Relaxed crystal structures

Ba2Cd2As3 (C2/m), relaxed in r2SCAN+rVV10:
{"group": "C2/m", "cell": {"a": 17.216, "b": 4.56, "c": 12.747, "beta": 126.73}, "sites": [["Ba", "4i", 0.1077, 0, 0.4521], ["Ba", "4i", 0.2314, 0, 0.8318], ["Cd", "4i", 0.0893, 0, 0.1512], ["Cd", "4i", 0.4584, 0, 0.1855], ["As", "4i", 0.1156, 0, 0.9607], ["As", "4i", 0.3482, 0, 0.7005], ["As", "4i", 0.4278, 0, 0.383]]}

Ba3Zn2As4 (C2/m), relaxed in r2SCAN+rVV10:
{"group": "C2/m", "cell": {"a": 16.849, "b": 4.467, "c": 7.201, "beta": 113.36}, "sites": [["Ba", "2a", 0, 0, 0], ["Ba", "4i", 0.1444, 0, 0.5835], ["Zn", "4i", 0.3297, 0, 0.0395], ["As", "4i", 0.2062, 0, 0.1625], ["As", "4i", 0.4887, 0, 0.3198]]}

KBaZn4As4 (P4/mmm), relaxed in r2SCAN+rVV10:
{"group": "P4/mmm", "cell": {"a": 4.053, "c": 13.802}, "sites": [["Ba", "1a", 0, 0, 0], ["K", "1d", 0.5, 0.5, 0.5], ["Zn", "4i", 0, 0.5, 0.2484], ["As", "2h", 0.5, 0.5, 0.1345], ["As", "2g", 0, 0, 0.3558]]}
